Relaxed point defects in NiPdSi2 (P21/m)

Each is one defect in a periodic cell, named by the atoms that it adds and removes. Nearby atoms may have rearranged, and its site needn't be the most stable one. Unless it was free, the lattice is the bulk crystal's, which may come from another functional.

One interstitial H atom (HNi4Pd4Si8), relaxed in r2SCAN with the lattice free:
17
Lattice="10.7063 0.0531 0.0301 -16.043 3.3683 -0.0306 -16.1014 -0.0551 5.8932" pbc="T T T"
Si -11.525 2.495 0.375
Si -6.156 2.562 0.439
Pd -2.646 0.867 1.142
Pd 2.736 0.897 1.132
Ni -5.319 0.716 1.731
Ni 0.062 0.878 1.798
Si -14.436 2.567 2.434
Si -9.097 2.528 2.462
H -5.047 1.531 3.078
Si -12.29 0.843 3.354
Si -6.95 0.818 3.382
Ni -21.445 2.474 4.043
Ni -16.066 2.64 4.094
Pd -24.101 2.486 4.692
Pd -18.74 2.52 4.672
Si -15.22 0.806 5.416
Si -9.856 0.863 5.45
